Relaxed structures from a DFT study of these cases:
- a Ga dangling bond (backed by three N) with added Cl near the interface of Al2SiO5 on GaN(0001)
- a Ga dangling bond (backed by three N) near the interface of Al2SiO5 on GaN(0001)

They can include metastable forms and reference structures, such as a clean host or a free molecule. Learned potentials proposed many of the starting structures, and made any amorphous part.

A periodic cell (Al30ClGa75H3N75O76Si15), relaxed in r2SCAN:
275
Lattice="11.4785 0 0 -0.4415 11.47 0 0.5053 -0.5656 23.5528" pbc="T T T"
N 3.579 0.88 0.02
N 2.704 3.924 0.035
N 10.268 7.829 0.049
N 7.219 8.585 0.034
N 0.973 10.101 0.047
N 0.467 1.64 0.052
N 8.059 5.525 0.086
N 9.361 10.85 0.065
Ga 8.432 0.69 0.501
Ga 5.369 1.47 0.498
Ga 4.515 4.466 0.538
Ga 3.629 7.47 0.533
Ga 10.69 2.983 0.639
Ga 7.543 3.708 0.562
Ga 1.41 5.251 0.58
Ga 9.874 5.97 0.575
Ga 6.686 6.801 0.611
Ga 0.578 8.288 0.645
Ga 5.826 9.796 0.569
Ga 2.807 10.507 0.585
Ga 2.244 2.162 0.661
Ga 8.921 9.054 0.71
Ga -0.347 11.356 0.705
N 8.465 0.645 2.485
N 5.395 1.409 2.481
N 7.588 3.703 2.526
N 4.516 4.455 2.526
N 1.433 5.25 2.547
N 9.829 6 2.546
N 3.621 7.51 2.528
N 5.842 9.839 2.535
N 2.301 2.153 2.593
N 10.693 2.943 2.587
N 6.72 6.775 2.574
N 0.565 8.288 2.58
N 8.944 9.062 2.631
N 2.761 10.574 2.551
N -0.348 11.34 2.626
Ga 6.71 0.145 3.166
Ga 3.646 0.882 3.186
Ga 0.537 1.664 3.227
Ga 8.91 2.428 3.158
Ga 5.827 3.189 3.165
Ga 2.758 3.959 3.168
Ga 11.151 4.733 3.189
Ga 8.048 5.491 3.161
Ga 4.948 6.24 3.162
Ga 1.89 7.013 3.213
Ga 10.275 7.775 3.212
Ga 7.154 8.554 3.199
Ga 4.078 9.289 3.173
Ga 1.006 10.073 3.215
Ga 9.349 10.859 3.217
N 6.728 0.13 5.133
N 8.931 2.416 5.122
N 5.837 3.184 5.131
N 2.761 3.948 5.134
N 11.161 4.72 5.138
N 8.055 5.482 5.124
N 4.955 6.244 5.127
N 4.083 9.295 5.146
N 3.646 0.881 5.152
N 0.559 1.651 5.175
N 1.89 7.017 5.163
N 10.28 7.786 5.166
N 7.165 8.548 5.156
N 1.005 10.075 5.165
N 9.374 10.848 5.168
Ga 10.704 2.933 5.749
Ga 7.608 3.695 5.749
Ga 9.826 5.988 5.748
Ga 11.594 -0.136 5.799
Ga 8.486 0.644 5.784
Ga 5.407 1.402 5.777
Ga 2.331 2.171 5.788
Ga 4.52 4.471 5.775
Ga 1.452 5.23 5.773
Ga 6.715 6.751 5.755
Ga 3.658 7.515 5.811
Ga 0.579 8.294 5.8
Ga 8.933 9.053 5.779
Ga 5.837 9.816 5.79
Ga 2.77 10.565 5.808
N 8.499 0.634 7.749
N 5.414 1.393 7.736
N 10.725 2.925 7.696
N 7.616 3.687 7.709
N 4.524 4.476 7.738
N 1.468 5.236 7.718
N 9.841 5.981 7.69
N 6.715 6.744 7.708
N 8.941 9.045 7.743
N 11.6 -0.148 7.765
N 2.341 2.167 7.76
N 3.67 7.506 7.774
N 0.604 8.308 7.753
N 5.841 9.806 7.754
N 2.774 10.553 7.778
Ga 0.558 1.65 8.348
Ga 8.968 2.432 8.326
Ga 5.833 3.193 8.338
Ga 11.186 4.712 8.309
Ga 8.059 5.493 8.298
Ga 10.311 7.766 8.294
Ga 6.729 0.113 8.375
Ga 3.657 0.865 8.383
Ga 2.769 3.972 8.394
Ga 4.983 6.236 8.45
Ga 1.905 7.006 8.411
Ga 7.16 8.508 8.357
Ga 9.385 10.829 8.37
Ga 4.091 9.272 8.455
Ga 1.018 10.081 8.458
N 11.214 4.715 10.233
N 8.075 5.494 10.227
N 10.34 7.765 10.219
N 6.728 0.109 10.348
N 3.661 0.849 10.345
N 0.555 1.642 10.297
N 8.998 2.442 10.286
N 5.824 3.197 10.288
N 7.168 8.482 10.309
N 2.762 3.979 10.372
N 5.006 6.222 10.441
N 1.899 7.011 10.355
N 4.106 9.242 10.422
N 9.362 10.826 10.373
N 1.015 10.119 10.479
Ga 2.33 2.161 10.842
Ga 7.621 3.716 10.763
Ga 9.865 5.981 10.781
Ga 8.948 8.987 10.783
Ga 8.484 0.678 10.887
Ga 5.405 1.404 10.897
Ga 10.77 2.977 10.918
Ga 11.55 -0.092 11.016
Ga 1.426 5.256 11.026
Ga 0.581 8.284 10.974
Ga 5.877 9.77 10.999
Ga 4.522 4.459 11.053
Ga 6.791 6.707 11.056
Ga 2.843 10.544 11.13
Ga 3.643 7.463 11.152
O 9.818 5.463 12.537
O 7.513 3.659 12.621
O 8.334 1.04 12.744
O 2.364 2.003 12.698
O 11.296 3.095 12.738
O 5.454 1.696 12.771
O 0.773 8.24 12.806
Cl 9.27 8.253 12.82
O 6.195 9.598 12.785
O 11.185 0.392 12.862
O 4.233 4.14 12.939
O 1.132 5.418 12.915
O 7.098 6.303 12.863
O 3.484 7.038 12.913
O 3.397 10.452 12.899
Al 7.074 2.131 13.358
Al 8.356 4.985 13.421
Al 0.757 1.773 13.473
Al 3.924 2.224 13.599
Al 11.064 4.701 13.577
Al 9.636 0.469 13.81
Al 2.132 6.569 13.875
Si 6.805 9.888 14.203
O 8.392 10.414 14.177
Si 0.644 8.842 14.288
O 1.338 10.297 14.397
Si 2.912 10.811 14.39
O 9.571 4.031 14.494
Si 4.275 4.771 14.476
Al 6.78 6.734 14.573
O 3.578 0.898 14.688
O 5.433 5.737 14.93
O 7.175 2.418 15.016
O 7.235 8.429 14.969
O 0.983 1.821 15.136
O 4.198 3.231 15.129
O 2.896 5.407 15.12
O 8.182 5.782 15.077
O 1.435 7.672 15.135
O 10.709 8.692 15.079
O 11.099 5.698 15.207
Al 9.032 9.123 15.247
O 6.009 10.856 15.164
O 9.877 1.169 15.317
Si 9.606 5.127 15.805
O 3.528 10.257 15.864
Al 11.5 7.042 16.424
Si 6.74 2.418 16.528
Al 1.085 1.061 16.633
Al 9.579 2.025 16.718
Al 3.806 2.358 16.702
Al 5.182 11 16.685
O 5.43 1.434 16.79
O 8.935 9.908 16.752
O 10.009 3.798 16.905
O 0.75 10.757 16.886
O 1.626 3.666 17.044
Al 2.708 5.096 17.011
O 9.623 6.383 16.968
O 6.574 3.875 17.134
O 2.738 1.095 17.322
O 7.94 1.675 17.395
O 1.38 6.299 17.386
Al 2.617 10.727 17.39
O 11.184 8.281 17.648
O 4.006 3.849 17.715
O 3.808 6.624 17.714
O 6.651 6.818 17.702
O 11.177 1.646 17.791
Al 11.599 3.577 17.785
O 6.494 10.171 17.837
Si 0.345 9.65 18.046
Si 8.126 9.92 18.12
O 4.168 10.823 18.214
Al 8.378 6.795 18.261
O 1.977 9.221 18.28
Al 2.303 7.43 18.431
Si 5.259 6.89 18.518
Al 5.584 4.027 18.57
O 9.021 -0.106 18.883
O 8.355 8.492 18.852
O 11.16 10.549 19.173
Al 10.618 0.482 19.261
Al 7.683 1.533 19.32
O 8.748 5.355 19.286
O 4.918 8.296 19.285
Al 5.329 10.08 19.29
O 9.197 2.584 19.4
O 11.274 4.205 19.375
O 5.381 5.544 19.509
O 6.337 2.745 19.552
Si 9.65 4.138 19.745
O 6.777 0.099 20.044
O 2.044 6.956 20.025
O 10.704 1.025 20.978
O 5.256 9.947 21.16
O 1.791 -0.395 21.319
O 7.72 1.887 21.313
O 1.449 2.539 21.253
O 4.638 2.68 21.297
O 2.291 4.715 21.263
O 9.363 7.319 21.288
O 6.338 7.439 21.332
O 7.93 9.855 21.323
Si 6.293 2.882 21.398
O 9.992 3.853 21.368
Al 0.429 4.228 21.447
O 6.749 4.43 21.445
O 0.182 8.675 21.423
O 2.885 8.928 21.407
Al 5.677 5.806 21.475
O 0.268 6.037 21.468
Si 2.397 6.343 21.464
O 4.044 6.601 21.477
Al 4.583 8.349 21.549
Si 6.638 10.785 21.509
Al 9.436 2.154 21.643
Al 0.867 0.979 21.746
Al 3.061 3.205 21.73
Al 7.891 8.136 21.68
Si 10.85 7.323 21.842
Si 1.502 9.561 21.826
H 4.037 0.303 22.552
H 8.518 4.954 22.619
H 9.876 10.212 22.598
N 7.14 -0.379 23.283
N 6.316 2.643 23.37
N 2.308 6.486 23.355
N 9.446 1.908 23.498
N 11.685 4.134 23.459
N 5.478 5.667 23.503
N 4.613 8.674 23.513

A periodic cell (Al30ClGa75H3N75O76Si15, charge +1, net moment 1 μB), relaxed in r2SCAN:
275
Lattice="11.4785 0 0 -0.4415 11.47 0 0.5053 -0.5656 23.5528" pbc="T T T"
N 3.589 0.923 0.015
N 0.462 1.661 0.042
N 10.274 7.845 0.036
N 7.234 8.606 0.05
N 0.993 10.135 0.025
N 2.692 3.963 0.066
N 8.065 5.555 0.068
N 9.381 10.872 0.07
Ga 8.463 0.724 0.505
Ga 5.383 1.497 0.487
Ga 7.562 3.74 0.547
Ga 3.633 7.535 0.521
Ga 10.683 3.012 0.62
Ga 4.497 4.518 0.572
Ga 1.398 5.287 0.592
Ga 9.877 5.996 0.57
Ga 6.693 6.826 0.621
Ga 0.576 8.329 0.63
Ga 5.845 9.836 0.559
Ga 2.817 10.554 0.571
Ga 2.24 2.191 0.665
Ga 8.941 9.08 0.71
Ga -0.331 11.379 0.702
N 8.472 0.694 2.48
N 5.397 1.453 2.468
N 7.594 3.749 2.51
N 4.508 4.506 2.54
N 9.824 6.045 2.54
N 3.615 7.568 2.52
N 5.846 9.888 2.524
N 2.758 10.625 2.54
N 2.294 2.199 2.594
N 10.688 2.99 2.571
N 1.421 5.302 2.551
N 6.721 6.817 2.577
N 0.558 8.339 2.567
N 8.947 9.107 2.627
N -0.345 11.386 2.623
Ga 5.83 3.238 3.147
Ga 6.715 0.196 3.154
Ga 3.645 0.933 3.173
Ga 0.527 1.714 3.22
Ga 8.911 2.478 3.153
Ga 2.745 4.009 3.164
Ga 11.14 4.778 3.187
Ga 8.05 5.533 3.162
Ga 4.943 6.295 3.154
Ga 1.88 7.066 3.202
Ga 10.272 7.818 3.204
Ga 7.157 8.601 3.187
Ga 4.078 9.346 3.157
Ga 1.005 10.12 3.21
Ga 9.351 10.904 3.207
N 6.723 0.197 5.12
N 3.637 0.948 5.141
N 8.925 2.48 5.112
N 5.835 3.245 5.109
N 2.744 4.012 5.125
N 11.142 4.781 5.137
N 8.051 5.536 5.126
N 4.945 6.304 5.117
N 7.159 8.608 5.146
N 4.074 9.364 5.131
N 0.541 1.721 5.17
N 1.866 7.078 5.155
N 10.264 7.842 5.157
N 0.991 10.133 5.168
N 9.365 10.907 5.157
Ga 7.6 3.749 5.746
Ga 4.509 4.522 5.747
Ga 6.71 6.809 5.737
Ga 11.577 -0.064 5.781
Ga 8.485 0.712 5.769
Ga 5.402 1.472 5.756
Ga 2.316 2.237 5.769
Ga 10.684 3.002 5.757
Ga 1.43 5.288 5.767
Ga 9.817 6.053 5.759
Ga 3.638 7.578 5.766
Ga 0.549 8.349 5.792
Ga 8.928 9.115 5.767
Ga 5.834 9.883 5.759
Ga 2.759 10.636 5.783
N 11.575 -0.051 7.75
N 8.499 0.716 7.727
N 5.403 1.48 7.716
N 2.323 2.248 7.743
N 10.693 3.013 7.707
N 7.604 3.743 7.706
N 4.506 4.524 7.704
N 1.432 5.302 7.716
N 9.827 6.066 7.712
N 6.706 6.808 7.691
N 3.634 7.579 7.723
N 8.93 9.124 7.736
N 5.832 9.889 7.728
N 0.548 8.37 7.758
N 2.751 10.642 7.777
Ga 6.732 0.214 8.337
Ga 3.651 0.976 8.339
Ga 0.539 1.753 8.335
Ga 11.154 4.789 8.345
Ga 8.049 5.539 8.287
Ga 10.259 7.845 8.347
Ga 7.151 8.585 8.312
Ga 8.948 2.498 8.367
Ga 5.828 3.274 8.352
Ga 2.751 4.052 8.38
Ga 4.946 6.291 8.36
Ga 1.873 7.075 8.373
Ga 4.082 9.336 8.36
Ga 0.964 10.152 8.379
Ga 9.365 10.912 8.364
N 8.062 5.536 10.212
N 6.744 0.227 10.279
N 0.547 1.779 10.273
N 8.975 2.499 10.34
N 5.815 3.284 10.31
N 11.159 4.806 10.289
N 4.935 6.28 10.308
N 1.856 7.096 10.306
N 10.257 7.864 10.331
N 7.14 8.569 10.267
N 3.663 0.965 10.354
N 2.736 4.076 10.353
N 4.069 9.322 10.367
N 0.961 10.194 10.424
N 9.369 10.906 10.355
Ga 9.804 6.056 10.839
Ga 8.893 9.104 10.828
Ga 2.777 10.632 10.75
Ga 5.445 1.49 10.925
Ga 2.305 2.28 10.858
Ga 7.605 3.782 10.863
Ga 6.712 6.762 10.862
Ga 5.858 9.893 10.874
Ga 11.55 0.043 10.972
Ga 8.492 0.722 10.962
Ga 10.73 3.054 10.988
Ga 1.399 5.346 11.016
Ga 3.618 7.511 11.047
Ga 0.549 8.354 10.957
Ga 4.497 4.54 11.052
O 6.779 6.255 12.616
O 6.111 10.124 12.621
O 11.224 0.734 12.699
O 2.314 2.136 12.712
O 7.632 3.672 12.725
O 9.71 5.774 12.666
O 5.529 1.69 12.809
O 3.572 6.986 12.785
O 0.81 8.2 12.757
O 8.477 0.865 12.857
O 11.175 3.321 12.857
O 4.18 4.072 12.89
O 1.105 5.554 12.9
Cl 8.532 9.11 13.084
Al 7.226 2.056 13.429
Al 0.717 1.991 13.499
Al 8.159 5.284 13.489
O 3.745 9.954 13.536
Al 3.921 2.141 13.592
Al 11.014 4.952 13.579
O 10.565 10.022 13.62
Al 9.905 0.057 13.746
Al 2.168 6.747 13.762
Si 5.359 9.838 13.995
Al 6.203 6.862 14.207
Si 0.327 8.907 14.154
Si 4.199 4.661 14.428
O 1.267 10.259 14.422
O 3.438 0.775 14.557
O 5.571 8.373 14.586
Si 2.812 10.677 14.636
O 9.213 4.413 14.692
O 7.904 6.694 14.679
O 5.529 5.398 14.836
O 1.495 7.816 15.026
O 10.649 7.993 15.007
O 7.204 2.313 15.094
O 3.987 3.157 15.116
O 2.927 5.493 15.071
O 5.747 10.934 15.113
O 0.764 1.784 15.18
O 9.749 0.536 15.377
O 11.296 5.483 15.365
Al 8.985 7.743 15.521
Si 9.868 4.931 16.049
O 3.401 10.303 16.138
Al 0.355 7.081 16.21
O 8.414 9.189 16.232
Al 1.004 0.855 16.564
Si 6.696 2.407 16.572
Al 5.521 -0.374 16.713
O 5.294 1.533 16.817
Al 3.574 2.478 16.8
O 9.301 6.326 16.773
Al 9.411 1.008 16.942
O 1.789 3.574 17.047
Al 2.785 5.141 16.959
O 0.693 10.623 16.971
O 10.175 3.732 17.056
O 6.676 3.864 17.207
O 2.618 1.061 17.353
O 1.488 6.306 17.364
O 7.788 1.532 17.511
O 11.195 8.135 17.519
O 4.06 3.978 17.687
O 3.859 6.685 17.73
Si 8.043 9.623 17.719
O 6.455 10.121 17.737
Al 2.593 10.755 17.654
O 11.172 1.408 17.82
Al 0.243 3.312 17.779
O 6.631 6.769 17.772
O 9.354 -0.409 18.123
Si 0.34 9.462 18.08
Al 8.316 6.683 18.307
O 1.975 9.157 18.375
O 4.197 10.942 18.378
Al 2.37 7.399 18.481
Al 5.601 4.119 18.563
Si 5.259 6.927 18.582
O 8.405 8.42 18.729
O 8.876 5.289 19.238
Al 10.654 0.178 19.256
O 4.948 8.346 19.338
Al 5.444 10.111 19.274
O 11.147 10.232 19.291
Al 7.521 1.725 19.387
O 11.385 4.019 19.361
O 9.145 2.513 19.453
O 6.189 2.823 19.604
O 5.351 5.586 19.572
Si 9.754 4.043 19.68
O 7.15 0.049 19.947
O 2.058 6.958 20.068
O 10.642 0.908 20.91
O 5.367 10.054 21.122
O 1.74 -0.377 21.279
O 7.624 1.946 21.34
O 1.423 2.54 21.275
O 10.029 3.812 21.325
O 2.329 4.715 21.279
O 9.378 7.314 21.262
O 6.368 7.485 21.333
O 8.059 9.846 21.346
O 4.604 2.593 21.399
Al 0.438 4.211 21.448
O 0.244 6.002 21.439
O 0.243 8.633 21.432
O 2.94 9.064 21.353
Si 6.223 2.929 21.519
O 6.696 4.467 21.483
Al 5.667 5.868 21.516
Si 2.431 6.338 21.495
O 4.056 6.685 21.506
Al 4.612 8.446 21.512
Si 6.785 10.808 21.495
Al 9.395 2.136 21.565
Al 0.817 0.979 21.739
Al 7.931 8.134 21.717
Al 3.04 3.192 21.773
Si 10.866 7.306 21.827
Si 1.521 9.588 21.8
H 4.049 0.358 22.547
H 8.528 4.991 22.6
H 9.885 10.232 22.604
N 7.193 -0.339 23.263
N 9.449 1.929 23.443
N 6.305 2.696 23.414
N 2.308 6.516 23.353
N 11.685 4.16 23.458
N 5.473 5.715 23.524
N 4.632 8.736 23.486

A periodic cell (Al30ClGa75H3N75O76Si15, charge +2), relaxed in r2SCAN:
275
Lattice="11.4785 0 0 -0.4415 11.47 0 0.5053 -0.5656 23.5528" pbc="T T T"
N 3.591 0.923 0.019
N 10.274 7.844 0.036
N 0.995 10.134 0.026
N 0.468 1.661 0.051
N 2.697 3.961 0.07
N 8.067 5.553 0.074
N 7.236 8.605 0.06
N 9.383 10.871 0.077
Ga 8.464 0.72 0.517
Ga 5.384 1.495 0.492
Ga 3.634 7.534 0.53
Ga 10.69 3.01 0.631
Ga 7.566 3.739 0.558
Ga 4.5 4.516 0.576
Ga 1.403 5.286 0.596
Ga 9.88 5.996 0.574
Ga 6.696 6.824 0.629
Ga 0.577 8.328 0.631
Ga 5.846 9.835 0.568
Ga 2.816 10.556 0.578
Ga 2.245 2.192 0.672
Ga 8.944 9.08 0.717
Ga -0.329 11.378 0.706
N 8.468 0.693 2.488
N 5.394 1.453 2.473
N 7.591 3.747 2.518
N 4.506 4.505 2.544
N 9.822 6.044 2.544
N 3.612 7.567 2.524
N 5.842 9.889 2.53
N 2.754 10.626 2.545
N 2.292 2.199 2.6
N 10.686 2.989 2.579
N 1.42 5.301 2.555
N 6.717 6.816 2.582
N 0.556 8.339 2.569
N 8.945 9.107 2.634
N -0.348 11.386 2.627
Ga 6.71 0.197 3.158
Ga 3.641 0.934 3.177
Ga 0.525 1.714 3.223
Ga 8.909 2.478 3.159
Ga 5.826 3.237 3.151
Ga 2.743 4.008 3.167
Ga 11.138 4.777 3.188
Ga 8.046 5.533 3.162
Ga 4.939 6.294 3.156
Ga 1.877 7.065 3.203
Ga 10.269 7.817 3.205
Ga 7.153 8.601 3.188
Ga 4.073 9.346 3.159
Ga 1 10.12 3.21
Ga 9.347 10.905 3.209
N 6.714 0.199 5.125
N 3.628 0.949 5.149
N 8.917 2.481 5.121
N 5.826 3.245 5.115
N 2.736 4.012 5.132
N 11.137 4.779 5.139
N 8.041 5.535 5.125
N 4.936 6.303 5.121
N 7.148 8.608 5.148
N 4.063 9.364 5.134
N 0.533 1.722 5.174
N 1.86 7.077 5.157
N 10.256 7.842 5.161
N 0.982 10.136 5.171
N 9.354 10.911 5.16
Ga 7.59 3.751 5.745
Ga 4.501 4.522 5.747
Ga 9.808 6.047 5.747
Ga 6.701 6.808 5.731
Ga 11.567 -0.061 5.777
Ga 8.473 0.714 5.772
Ga 5.392 1.473 5.758
Ga 2.305 2.238 5.773
Ga 10.678 3.002 5.759
Ga 1.422 5.288 5.766
Ga 3.631 7.577 5.766
Ga 0.545 8.35 5.783
Ga 8.917 9.119 5.758
Ga 5.822 9.886 5.753
Ga 2.75 10.637 5.782
N 11.557 -0.046 7.749
N 8.479 0.721 7.739
N 5.388 1.481 7.724
N 10.682 3.012 7.716
N 7.589 3.747 7.709
N 4.493 4.525 7.709
N 1.421 5.304 7.721
N 9.812 6.054 7.699
N 6.692 6.808 7.689
N 3.627 7.579 7.73
N 8.911 9.132 7.733
N 5.813 9.893 7.724
N 2.302 2.25 7.754
N 0.541 8.372 7.752
N 2.738 10.643 7.782
Ga 6.711 0.209 8.339
Ga 3.634 0.98 8.333
Ga 0.52 1.749 8.349
Ga 5.816 3.274 8.347
Ga 11.143 4.789 8.341
Ga 8.035 5.543 8.281
Ga 10.243 7.835 8.295
Ga 7.126 8.587 8.289
Ga 8.933 2.507 8.361
Ga 2.74 4.052 8.377
Ga 4.936 6.289 8.361
Ga 1.864 7.076 8.365
Ga 4.071 9.337 8.36
Ga 0.946 10.161 8.363
Ga 9.351 10.922 8.355
N 8.045 5.547 10.213
N 7.11 8.574 10.248
N 6.712 0.218 10.293
N 0.517 1.767 10.301
N 8.955 2.514 10.341
N 5.802 3.282 10.312
N 11.149 4.81 10.295
N 4.924 6.277 10.321
N 1.842 7.103 10.311
N 10.231 7.853 10.262
N 3.635 0.97 10.354
N 2.723 4.079 10.358
N 4.055 9.325 10.379
N 0.935 10.209 10.409
N 9.341 10.914 10.374
Ga 8.872 9.093 10.711
Ga 2.753 10.635 10.723
Ga 9.791 6.063 10.828
Ga 8.453 0.74 10.935
Ga 5.415 1.492 10.911
Ga 2.28 2.284 10.856
Ga 7.588 3.798 10.854
Ga 6.696 6.774 10.858
Ga 0.512 8.368 10.87
Ga 5.842 9.889 10.904
Ga 11.521 0.034 11.023
Ga 10.714 3.061 10.986
Ga 1.39 5.351 11.005
Ga 3.604 7.514 11.045
Ga 4.484 4.532 11.05
O 6.864 6.419 12.647
O 2.302 2.187 12.714
O 7.566 3.753 12.726
O 9.721 5.777 12.662
O 0.446 8.273 12.665
O 6.172 9.986 12.66
O 11.269 0.679 12.801
O 8.395 0.979 12.829
O 5.487 1.68 12.803
O 3.572 6.98 12.782
O 11.148 3.296 12.874
O 4.211 4.071 12.912
O 1.131 5.52 12.917
Cl 8.713 8.876 13.091
O 9.8 10.087 13.335
Al 7.143 2.145 13.418
Al 0.733 1.996 13.532
Al 8.167 5.327 13.501
O 3.743 9.919 13.531
Al 3.888 2.092 13.592
Al 11.008 4.939 13.572
Al 9.773 0.313 13.758
Al 2.338 6.466 13.838
Si 5.354 9.796 14.015
Si 0.505 8.701 14.168
Al 6.249 6.891 14.27
O 1.218 10.145 14.383
O 3.328 0.718 14.499
Si 4.344 4.563 14.467
Si 2.776 10.621 14.617
O 9.213 4.427 14.694
O 7.955 6.731 14.734
O 5.523 8.35 14.682
O 5.664 5.344 14.812
O 1.56 7.635 14.937
O 10.713 8.122 15.042
O 7.167 2.335 15.088
O 4.074 3.07 15.131
O 3.069 5.398 15.128
O 5.733 10.929 15.099
O 0.799 1.824 15.217
O 9.739 0.694 15.406
O 11.294 5.508 15.356
Al 9.048 7.772 15.582
Si 9.876 4.928 16.055
O 3.376 10.28 16.115
Al 0.388 7.038 16.246
O 8.463 9.245 16.219
Al 1.032 0.873 16.59
Si 6.707 2.406 16.584
Al 5.548 -0.389 16.714
O 5.315 1.512 16.84
Al 3.625 2.454 16.847
O 9.363 6.34 16.798
Al 9.449 1.102 17.002
O 10.21 3.714 17.034
Al 2.851 5.119 17.031
O 0.711 10.626 16.958
O 1.831 3.579 17.088
O 6.697 3.868 17.211
O 2.649 1.052 17.369
O 1.548 6.305 17.36
O 7.793 1.54 17.518
O 11.24 8.122 17.517
Al 2.614 10.747 17.649
O 4.111 3.955 17.713
O 3.898 6.66 17.742
Si 8.081 9.663 17.713
O 6.486 10.134 17.73
Al 0.274 3.317 17.799
O 6.674 6.776 17.777
O 11.22 1.424 17.851
O 9.382 -0.369 18.13
Si 0.364 9.464 18.073
Al 8.352 6.699 18.337
O 1.997 9.155 18.365
O 4.219 10.915 18.357
Al 2.42 7.406 18.499
Al 5.653 4.121 18.59
Si 5.303 6.927 18.59
O 8.454 8.445 18.702
O 8.889 5.28 19.238
Al 10.681 0.178 19.279
O 4.967 8.348 19.316
Al 5.469 10.109 19.275
O 11.164 10.225 19.281
Al 7.541 1.719 19.402
O 9.169 2.507 19.422
O 11.393 4.034 19.363
O 6.212 2.816 19.615
O 5.392 5.591 19.58
Si 9.765 4.034 19.691
O 7.156 0.045 19.952
O 2.062 6.947 20.067
O 10.653 0.905 20.927
O 5.371 10.049 21.122
O 1.744 -0.38 21.277
O 7.649 1.948 21.341
O 1.433 2.54 21.278
O 10.036 3.796 21.328
O 2.336 4.716 21.285
O 9.378 7.315 21.256
O 6.372 7.49 21.336
O 8.064 9.843 21.348
O 4.617 2.602 21.4
O 0.239 5.998 21.439
O 0.246 8.63 21.43
O 2.942 9.056 21.351
Si 6.238 2.929 21.531
Al 0.447 4.212 21.463
O 6.71 4.468 21.49
Al 5.68 5.869 21.532
Si 2.442 6.337 21.501
O 4.067 6.686 21.5
Al 4.615 8.449 21.534
Si 6.789 10.803 21.504
Al 9.412 2.125 21.597
Al 7.935 8.134 21.733
Al 0.833 0.98 21.751
Al 3.051 3.192 21.777
Si 10.866 7.304 21.827
Si 1.523 9.585 21.803
H 4.05 0.358 22.55
H 8.525 4.987 22.607
H 9.885 10.232 22.61
N 7.195 -0.341 23.267
N 6.313 2.693 23.417
N 2.313 6.516 23.354
N 9.454 1.926 23.464
N 11.689 4.159 23.464
N 5.476 5.715 23.528
N 4.632 8.737 23.495
